Relaxed surfaces of Ba2NiPtO6 (P31m)

Miller indices refer to the conventional cell with roughly a = 9.8 Å, c = 5.2 Å. A slab's termination, or an adsorbate's site, needn't be the most stable one. Unless it was free, the lattice is the bulk crystal's, which may come from another functional.

A (2-1-12) slab (30 Ba, 15 Ni, 90 O and 15 Pt atoms), relaxed in r2SCAN+U with the first 60 atoms held:
150
Lattice="11.0975 0 0 0 16.984 0 0 0 27.2811" pbc="T T F"
O 1.052 2.834 11.467
O 1.052 14.15 11.467
O 5.856 4.396 11.642
O 5.869 6.918 11.635
O 5.869 10.066 11.635
O 5.856 12.588 11.642
Ba 1.393 0 11.738
Ba 1.392 5.662 11.739
Ba 1.392 11.322 11.739
Ni 5.112 0 11.776
Pt 10.659 8.492 11.773
O 1.505 8.492 12.335
O 6.325 1.267 12.503
O 10.216 1.564 12.492
O 10.211 4.094 12.494
O 10.211 12.89 12.494
O 10.216 15.42 12.492
O 6.325 15.717 12.503
O 3.933 5.67 12.661
O 3.933 11.314 12.661
Ni 0.327 2.831 13.219
Ba 3.996 2.847 13.182
Pt 5.878 5.661 13.222
Ba 4.022 8.492 13.168
Pt 5.878 11.323 13.222
Ba 3.996 14.137 13.182
Ni 0.327 14.153 13.219
O 10.675 7.232 13.357
O 10.675 9.752 13.357
O 4.386 0 13.531
O 7.818 5.658 13.762
O 7.818 11.326 13.762
O 1.537 1.574 13.931
O 1.524 4.096 13.938
O 1.524 12.888 13.938
O 1.537 15.41 13.931
Ba 8.158 2.83 14.035
Ba 8.159 8.492 14.034
Ba 8.158 14.154 14.035
Pt 6.327 0 14.069
Ni 0.78 8.492 14.072
O 8.271 0 14.631
O 5.879 4.398 14.79
O 5.884 6.928 14.787
O 1.993 7.225 14.799
O 1.993 9.758 14.799
O 5.884 10.056 14.787
O 5.879 12.586 14.79
O 10.698 2.822 14.957
O 10.698 14.162 14.957
Ba 10.787 0 15.464
Pt 1.546 2.831 15.517
Ba 10.762 5.645 15.478
Ni 7.093 5.661 15.514
Ni 7.093 11.323 15.514
Ba 10.762 11.339 15.478
Pt 1.546 14.153 15.517
O 6.343 1.26 15.653
O 6.343 15.724 15.653
O 0.054 8.492 15.826
O 2.384 6.353 7.203
O 2.364 10.575 7.211
O 7.755 14.154 7.667
O 4.071 1.5 8.243
O 3.974 15.508 8.217
Ni 9.601 2.885 8.349
Pt 3.406 5.768 8.538
Pt 3.383 11.171 8.545
Ni 9.112 14.173 8.584
Ba 1.402 8.472 8.786
Ba 1.684 14.467 8.794
Ba 1.778 2.541 8.88
O 8.185 7.198 8.974
O 8.179 9.735 8.972
O 1.947 0.008 9.178
O 5.325 5.638 9.183
O 5.302 11.311 9.18
O 10.311 1.589 9.277
O 10.4 4.1 9.31
O 10.354 12.974 9.285
O 10.294 15.41 9.32
Pt 3.922 0.003 9.415
Ba 5.976 8.48 9.381
Ba 5.766 14.152 9.447
Ba 5.86 2.769 9.64
Ni 9.221 8.469 9.553
O 5.9 16.976 10.036
O 3.477 4.443 10.107
O 3.453 12.519 10.09
O 3.462 6.901 10.156
O 10.686 7.202 10.218
O 10.685 9.765 10.207
O 3.454 10.065 10.181
O 8.331 14.16 10.261
O 8.242 2.822 10.534
Pt 10.193 2.831 10.917
Ba 8.442 5.591 10.931
Ni 4.67 5.658 10.915
Ni 4.665 11.32 10.915
Ba 8.459 11.342 10.889
Pt 10.228 14.162 10.915
Ba 8.423 0.056 10.995
O 3.926 1.278 11.027
O 3.903 15.726 11.03
O 8.728 8.49 11.29
O 3.463 2.849 16.031
O 3.465 14.142 16.03
O 8.217 4.374 16.203
O 8.343 6.885 16.241
O 8.298 10.063 16.207
O 8.293 12.567 16.277
Ba 3.662 0.002 16.383
Ba 3.737 5.688 16.361
Pt 2.014 8.488 16.378
Ba 3.735 11.28 16.356
Ni 7.553 16.978 16.376
O 3.958 8.476 16.769
O 1.49 4.148 17.021
O 1.513 12.849 17.02
O 8.772 1.247 17.059
O 1.475 1.612 17.091
O 1.478 15.387 17.077
O 6.322 11.279 17.225
O 8.791 15.782 17.164
O 6.434 5.594 17.265
Ba 6.358 8.461 17.316
Ni 2.929 2.863 17.761
Pt 8.411 5.469 17.804
Ni 2.925 14.123 17.758
Pt 8.265 11.28 17.867
Ba 6.184 14.137 17.874
Ba 6.204 2.792 17.96
O 1.873 7.252 18.007
O 1.889 9.732 18.01
O 6.97 0.006 18.125
O 10.221 11.28 18.085
Ba 10.49 13.867 18.247
O 3.938 12.851 18.349
O 3.925 1.599 18.375
O 3.949 4.134 18.355
O 10.115 5.935 18.395
Ba 10.496 8.66 18.412
O 3.945 15.379 18.355
Ba 10.703 3.092 18.64
Pt 8.901 0.171 18.705
Ni 2.714 8.482 18.912
O 8.101 9.72 18.909
O 8.331 4.01 19.037
O 8.174 12.755 19.018
O 9.897 0.797 20.039

A (30-31) slab (30 Ba, 15 Ni, 90 O and 15 Pt atoms), relaxed in r2SCAN+U with the first 51 atoms held:
150
Lattice="9.8057 0 0 4.9028 17.752 0 0 0 28.1926" pbc="T T F"
O 10.533 12.498 11.922
O 11.268 15.213 11.966
O 5.63 0.515 12.195
Pt 9.806 3.752 12.17
Pt 4.903 9.669 12.17
O 9.07 1.916 12.601
O 4.182 7.829 12.608
Pt 9.806 16.429 12.628
O 8.345 4.97 12.83
O 3.442 10.885 12.835
O 9.085 7.686 12.872
O 4.167 13.599 12.879
Ba 3.269 5.32 13.025
Ba 8.172 11.238 13.023
Ba 13.074 17.155 13.024
O 9.074 14.607 13.078
O 4.172 2.63 13.34
O 8.351 17.664 13.301
Ni 9.806 6.03 13.411
Ni 4.903 11.948 13.411
Ni 4.903 0.961 13.873
O 10.534 4.363 13.945
O 5.636 10.282 13.942
O 11.262 7.076 13.99
O 6.359 13.002 13.975
Ba 1.615 1.593 14.217
Ba 6.547 7.518 14.203
O 10.539 10.137 14.209
Ba 11.45 13.42 14.232
O 5.631 16.055 14.206
O 10.533 17.062 14.408
O 6.365 2.024 14.452
O 5.63 5.078 14.681
Pt 9.806 8.315 14.655
Pt 4.903 14.232 14.655
Pt 4.903 3.24 15.114
O 9.07 6.479 15.086
O 4.182 12.392 15.094
O 8.345 9.534 15.316
O 13.248 15.448 15.321
O 9.07 0.41 15.365
O 9.085 12.249 15.357
Ba 8.171 3.966 15.51
Ba 3.269 9.883 15.51
Ba 8.172 15.801 15.509
O 4.172 1.418 15.564
O 3.448 4.475 15.787
O 4.172 7.193 15.826
Ni 9.806 10.594 15.897
Ni 4.903 16.511 15.897
Ni 4.903 5.525 16.359
O 4.043 4.282 7.952
O 13.868 16.154 7.963
Ba 8.331 2.502 8.093
O 9.355 4.674 8.209
Ba 8.048 13.822 8.333
Ba 3.004 8.016 8.394
O 8.241 8.669 8.423
O 8.954 11.261 8.427
Ni 4.899 2.729 8.53
Ni 4.876 14.579 8.502
O 5.587 12.96 8.645
O 5.441 1.083 8.693
O 6.31 3.861 8.968
Ni 9.665 9.512 8.985
O 6.378 15.655 8.974
O 0.73 1.021 9.24
O 5.494 6.949 9.17
Ba 1.631 4.312 9.377
O 10.561 7.987 9.374
Ba 6.576 10.302 9.381
Ba 11.522 16.437 9.443
O 11.253 10.604 9.473
Pt 4.857 5.094 9.626
Pt 4.933 16.913 9.638
O 10.527 13.716 9.675
Ba 8.267 6.454 9.835
Pt 9.819 11.855 10.13
O 4.187 3.206 10.159
O 13.945 15.07 10.159
O 8.37 0.371 10.335
O 3.392 6.313 10.335
O 9.062 3.07 10.43
O 4.139 9.089 10.366
Ba 3.233 0.741 10.628
O 9.085 10.065 10.623
Ba 13.038 12.537 10.596
O 8.339 13.104 10.82
O 9.075 15.82 10.822
Ni 9.811 1.441 10.933
Ni 4.896 7.391 10.895
O 5.637 5.759 11.377
O 6.336 8.448 11.444
Ni 9.81 14.151 11.378
O 5.682 17.527 11.436
O 1.456 2.499 11.5
O 10.539 5.572 11.718
O 5.63 11.502 11.712
Ba 6.546 3.076 11.821
Ba 11.38 8.806 11.797
Ba 6.489 14.859 11.813
O 5.627 14.838 16.433
O 10.537 8.946 16.458
O 11.27 11.619 16.52
O 6.355 17.557 16.473
O 10.561 2.876 16.654
Ba 6.65 12.12 16.666
O 10.509 14.686 16.652
Ba 6.611 0.387 16.768
Ba 11.517 6.265 16.767
O 5.627 3.862 16.884
O 6.356 6.599 16.927
Pt 9.816 1.078 17.144
O 5.593 9.689 17.168
Pt 9.799 12.89 17.171
Pt 4.884 7.79 17.627
O 9.062 11.011 17.58
O 14 16.97 17.571
O 8.356 2.331 17.742
O 8.997 5.005 17.806
O 8.327 14.116 17.751
O 8.981 16.823 17.786
O 4.216 5.956 18.029
Ba 12.881 14.572 17.999
Ba 3.131 2.697 18.116
Ba 8.011 8.401 18.062
O 3.442 9.055 18.277
Ni 9.81 3.389 18.36
Ni 9.757 15.21 18.371
O 4.054 11.715 18.595
O 1.4 4.56 18.838
Ni 4.924 10.09 18.826
O 11.166 16.373 18.819
O 0.732 1.759 18.862
Ba 11.241 10.296 18.938
O 10.527 13.576 18.889
O 5.601 1.532 19.092
Ba 6.631 4.315 19.209
O 10.442 7.479 19.156
Ba 6.49 16.549 19.164
O 5.654 8.512 19.33
O 6.259 11.15 19.411
Pt 9.643 17.64 19.422
Pt 9.638 5.792 19.461
Pt 5.268 12.779 19.703
O 7.966 6.514 19.948
O 9.012 15.827 19.943
O 3.142 0.718 19.951
O 9.083 3.951 19.962
O 5.044 14.511 20.162

A (11-22) slab (30 Ba, 15 Ni, 90 O and 15 Pt atoms), relaxed in r2SCAN+U with the first 60 atoms held:
150
Lattice="11.0975 0 0 0 16.984 0 0 0 27.2717" pbc="T T F"
O 10.838 2.822 11.465
O 10.838 14.162 11.465
O 7.599 8.492 11.57
Ba 0.111 0 11.824
Ba 0.136 5.645 11.81
Ba 0.136 11.339 11.81
Pt 3.894 0 11.941
Ni 9.444 8.492 11.944
O 4.741 4.398 11.975
O 4.737 6.928 11.978
O 4.737 10.056 11.978
O 4.741 12.586 11.975
O 0.205 8.492 12.329
O 8.902 1.574 12.492
O 8.915 4.096 12.484
O 8.915 12.888 12.484
O 8.902 15.41 12.492
O 5.195 1.26 12.844
O 5.195 15.724 12.844
O 2.803 5.658 13.003
O 2.803 11.326 13.003
Ba 2.837 2.83 13.437
Pt 10.21 2.831 13.389
Ni 4.659 5.661 13.386
O 9.365 7.225 13.356
Ba 2.836 8.492 13.437
O 9.365 9.758 13.356
Ni 4.659 11.323 13.386
Ba 2.837 14.154 13.437
Pt 10.21 14.153 13.389
O 6.506 5.67 13.761
O 6.506 11.314 13.761
O 3.267 0 13.865
Ba 6.901 2.847 14.106
Ba 6.876 8.492 14.119
Ba 6.901 14.137 14.106
Ni 5.112 0 14.24
Pt 10.659 8.492 14.237
O 0.405 1.564 14.273
O 0.409 4.094 14.271
O 0.409 12.89 14.271
O 0.405 15.42 14.273
O 6.971 0 14.625
O 4.583 4.396 14.78
O 4.569 6.918 14.787
O 4.569 10.066 14.787
O 4.583 12.588 14.78
O 0.863 7.232 15.139
O 0.863 9.752 15.139
O 9.568 2.834 15.298
O 9.568 14.15 15.298
Ba 9.601 0 15.733
O 5.032 1.267 15.652
Ni 0.327 2.831 15.682
Pt 5.878 5.661 15.685
Ba 9.602 5.662 15.733
Pt 5.878 11.323 15.685
Ba 9.602 11.322 15.733
Ni 0.327 14.153 15.682
O 5.032 15.717 15.652
O 6.508 2.823 7.447
O 6.508 14.161 7.447
O 0.959 6.192 7.855
O 0.959 10.792 7.855
O 2.677 1.386 8.425
O 2.677 15.598 8.425
Pt 7.727 2.803 8.717
Pt 7.727 14.181 8.717
Ni 2.269 5.707 8.758
Ni 2.269 11.277 8.758
Ba 0.443 2.471 8.85
Ba 0.443 14.513 8.85
O 6.879 7.168 8.985
Ba 0.255 8.492 8.964
O 6.879 9.816 8.985
O 4.1 5.633 9.169
O 4.1 11.351 9.169
O 0.751 0 9.431
Ba 4.427 2.708 9.495
Ba 4.683 8.492 9.467
Ba 4.427 14.276 9.495
Ni 2.575 0 9.572
O 9.064 1.602 9.702
O 9.097 3.987 9.668
Pt 8.031 8.492 9.68
O 9.097 12.997 9.668
O 9.064 15.382 9.702
O 4.565 0 10.053
O 2.181 4.388 10.079
O 2.182 6.945 10.148
O 2.182 10.039 10.148
O 2.181 12.596 10.079
O 9.48 7.228 10.549
O 9.48 9.756 10.549
O 7.19 2.813 10.643
O 7.19 14.171 10.643
Ba 7.189 0 11.13
O 2.605 1.292 11.134
Ni 9.012 2.819 11.077
Ba 7.189 5.583 11.061
Pt 3.456 5.663 11.069
Pt 3.456 11.321 11.069
Ba 7.189 11.401 11.061
Ni 9.012 14.165 11.077
O 2.605 15.692 11.134
O 2.151 2.839 16.114
Ba 2.444 5.502 16.107
Ba 2.444 11.482 16.107
O 2.151 14.145 16.114
O 10.006 8.492 16.172
Ba 2.608 0 16.513
Pt 6.333 0 16.543
O 7.152 4.406 16.542
O 7.152 12.578 16.542
O 7.091 6.991 16.63
O 7.091 9.993 16.63
Ni 0.702 8.492 16.66
O 0.317 1.613 17.069
O 0.156 4.103 17.059
O 0.156 12.881 17.059
O 0.317 15.371 17.069
Ba 5.006 8.492 17.345
O 7.633 1.291 17.473
O 2.347 8.492 17.49
O 7.633 15.693 17.473
O 5.114 5.626 17.552
O 5.114 11.358 17.552
Ni 7.088 5.492 18.007
Ni 7.088 11.492 18.007
Ba 5.21 2.736 18.064
Pt 1.462 2.864 18.097
Pt 1.462 14.12 18.097
Ba 5.21 14.248 18.064
O 8.811 5.785 18.307
O 8.811 11.199 18.307
Ba 8.914 8.492 18.397
O 5.739 0 18.473
O 2.859 1.717 18.599
O 2.859 15.267 18.599
Ni 7.617 0 18.798
Ba 9.312 3.201 18.821
Ba 9.312 13.783 18.821
Pt 1.187 8.492 19.016
O 6.959 4.227 19.211
O 6.959 12.757 19.211
O 9.116 0 19.509
O 0.977 3.541 19.679
O 0.977 13.443 19.679
O 0.552 7.024 19.763
O 0.552 9.96 19.763

A (0001) slab (12 Ba, 6 Ni, 36 O and 6 Pt atoms), relaxed in r2SCAN+U with the first 23 atoms held:
60
Lattice="9.8057 0 0 -4.9028 8.492 0 0 0 25.9632" pbc="T T F"
Ba 3.268 0 11.092
Ba -1.634 2.83 11.092
Ba 3.269 5.662 11.092
O 8.351 0 11.672
O 0.727 1.26 11.672
O -4.176 7.232 11.672
Ni 4.903 2.831 11.901
Ni 0 5.661 11.901
Ni 0 0 12.867
O 4.167 1.574 13.096
O 6.359 2.822 13.096
O 4.182 4.096 13.096
O -0.721 4.396 13.096
O 1.456 5.67 13.096
O -0.736 6.918 13.096
Ba 6.518 0 13.586
Ba 1.644 2.847 13.586
Ba -3.259 5.645 13.586
O 1.462 0 14.077
O -0.731 1.267 14.077
O 4.172 7.225 14.077
Pt 4.903 2.831 14.502
Pt 0 5.661 14.502
O 4.089 1.422 8.396
O 6.53 2.83 8.396
O 4.09 4.24 8.396
O -0.813 4.252 8.396
O 1.627 5.662 8.396
O -0.814 7.07 8.396
Ba 6.667 0 8.561
Ba 1.569 2.718 8.561
Ba -3.333 5.774 8.561
O 1.57 0 9.116
O -0.785 1.36 9.116
O 4.118 7.132 9.116
Pt 4.903 2.831 9.318
Pt 0 5.661 9.318
Pt 0 0 10.215
O 5.645 1.556 10.747
O 3.428 2.825 10.747
O 5.635 4.111 10.747
O 0.733 4.381 10.747
O -1.475 5.667 10.747
O 0.742 6.936 10.747
Pt 0 0 15.472
Ba 3.278 0 15.937
O 5.668 1.515 15.896
Ba -1.639 2.839 15.937
O 3.381 2.826 15.896
O 5.66 4.151 15.896
O 0.757 4.341 15.896
O -1.521 5.666 15.896
Ba 3.264 5.653 15.937
O 0.765 6.977 15.896
O 8.312 0 16.894
O 0.747 1.294 16.894
O -4.156 7.198 16.894
Ni 4.903 2.831 17.001
Ni 0 5.661 17.001
Ni 0 0 17.933
